Relaxed structures: Fm-3m Au(100) on P63/mmc LaSeF(10-14)

8 cells of Au(100) on 1 of LaSeF(10-14), with [001] along [1-210]; the film is strained by +2.3% and +1.6% in the plane and −3.6% along its normal. The learned potential PET-MAD placed the film on the substrate, for up to three pairs of terminations. DFT then relaxed up to 6 Å on each side of the interface, with the rest of the substrate held and the rest of the film rigid, and the same atoms of each slab alone.

The interface (Au48F22La22Se22), relaxed in r2SCAN+rVV10:
114
Lattice="4.2054 0 0 0 16.7137 0 0 0 44.8" pbc="T T F"
F 2.105 4.734 6.628
La 0.001 4.572 7.698
F 4.204 6.857 8.143
Se 4.199 1.683 8.195
Se 0.004 10.049 8.315
La 4.202 15.26 9.104
F 2.098 16.322 9.135
La 2.109 8.207 9.165
Se 2.103 4.905 9.909
Se 2.101 13.297 9.896
La 2.102 1.845 10.436
F 2.11 10.097 10.659
F 0.001 2.86 11.139
La 0.007 11.12 11.059
Se 0.001 7.976 11.676
Se 4.199 16.455 11.721
La 0 4.961 12.335
F 0.001 13.331 12.28
F 2.103 5.97 12.912
La 2.103 14.327 12.912
Se 2.103 2.85 13.507
Se 2.103 11.207 13.507
La 2.103 8.086 14.102
F 2.103 16.443 14.102
La 0 0.788 14.697
F 0 9.145 14.697
Se 0 6.024 15.292
Se 0 14.381 15.292
F 0 2.904 15.887
La 0 11.261 15.887
La 2.103 3.962 16.482
F 2.103 12.319 16.482
Se 2.103 0.842 17.077
Se 2.103 9.199 17.077
F 2.103 6.078 17.672
La 2.103 14.435 17.672
La 0 7.136 18.267
F 0 15.493 18.267
Se 0 4.016 18.863
Se 0 12.373 18.863
La 0 0.896 19.458
F 0 9.253 19.458
F 2.103 1.954 20.053
La 2.103 10.311 20.053
Se 2.103 7.191 20.648
Se 2.103 15.547 20.648
F 2.097 12.438 21.044
La 2.095 4.112 21.246
La 4.203 13.474 21.692
F 4.194 5.132 21.863
Se 4.176 10.349 22.426
Se 0.007 2.005 22.477
La 4.16 7.301 23.047
F 0.01 15.522 23.54
F 2.046 8.342 23.675
La 2.123 0.157 23.831
Se 2.103 13.132 23.827
Se 2.083 5.314 24.236
F 2.114 2.343 24.885
La 2.036 10.399 24.892
La 4.201 3.437 25.353
F 4.168 11.629 25.537
F 2.109 15.274 25.612
La 0.022 14.067 25.783
Se 4.116 8.484 26.116
Se 0.013 0.536 26.251
Au 0.904 7.14 28.032
Au 2.966 5.264 28.121
Au 2.838 9.762 28.056
Au 2.8 1.506 28.191
Au 0.837 3.468 28.284
Au 0.792 11.735 28.309
Au 2.778 13.702 28.413
Au 0.775 15.757 28.376
Au 2.908 7.526 30.044
Au 0.808 9.464 30.079
Au 0.808 1.29 30.218
Au 2.917 3.364 30.294
Au 0.811 5.504 30.25
Au 2.887 11.542 30.256
Au 0.675 13.776 30.34
Au 2.86 15.96 30.251
Au 2.902 1.259 32.233
Au 0.79 3.383 32.226
Au 2.895 5.478 32.207
Au 0.779 7.55 32.193
Au 2.89 9.527 32.186
Au 0.767 11.625 32.195
Au 2.82 13.752 32.228
Au 0.762 15.904 32.226
Au 0.772 1.25 34.205
Au 2.875 3.339 34.205
Au 0.772 5.428 34.205
Au 2.875 7.518 34.205
Au 0.772 9.607 34.205
Au 2.875 11.696 34.205
Au 0.772 13.785 34.205
Au 2.875 15.874 34.205
Au 2.871 1.245 36.207
Au 0.769 3.334 36.207
Au 2.871 5.423 36.207
Au 0.769 7.513 36.207
Au 2.871 9.602 36.207
Au 0.769 11.691 36.207
Au 2.871 13.78 36.207
Au 0.769 15.87 36.207
Au 0.77 1.246 38.166
Au 2.873 3.335 38.166
Au 0.77 5.424 38.166
Au 2.873 7.513 38.166
Au 0.77 9.602 38.166
Au 2.873 11.692 38.166
Au 0.77 13.781 38.166
Au 2.873 15.87 38.166

The strained slab of Fm-3m Au(100) alone (Au48), relaxed in r2SCAN+rVV10:
48
Lattice="4.2054 0 0 0 16.7137 0 0 0 23.04" pbc="T T F"
Au 2.856 1.246 6.575
Au 0.755 3.335 6.576
Au 2.859 5.425 6.577
Au 0.755 7.514 6.577
Au 2.856 9.602 6.576
Au 0.752 11.694 6.575
Au 2.857 13.783 6.575
Au 0.754 15.871 6.575
Au 0.753 1.247 8.525
Au 2.857 3.336 8.525
Au 0.755 5.424 8.526
Au 2.857 7.514 8.526
Au 0.752 9.605 8.525
Au 2.854 11.693 8.524
Au 0.753 13.782 8.525
Au 2.856 15.871 8.525
Au 2.856 1.247 10.512
Au 0.753 3.336 10.512
Au 2.856 5.426 10.512
Au 0.753 7.516 10.512
Au 2.855 9.605 10.511
Au 0.752 11.694 10.512
Au 2.856 13.783 10.511
Au 0.753 15.872 10.511
Au 0.753 1.248 12.515
Au 2.856 3.337 12.515
Au 0.753 5.426 12.515
Au 2.856 7.515 12.515
Au 0.753 9.604 12.515
Au 2.856 11.694 12.515
Au 0.753 13.783 12.515
Au 2.856 15.872 12.515
Au 2.852 1.243 14.517
Au 0.75 3.332 14.517
Au 2.852 5.421 14.517
Au 0.75 7.511 14.517
Au 2.852 9.6 14.517
Au 0.75 11.689 14.517
Au 2.852 13.778 14.517
Au 0.75 15.867 14.517
Au 0.751 1.243 16.476
Au 2.853 3.333 16.476
Au 0.751 5.422 16.476
Au 2.853 7.511 16.476
Au 0.751 9.6 16.476
Au 2.853 11.69 16.476
Au 0.751 13.779 16.476
Au 2.853 15.868 16.476
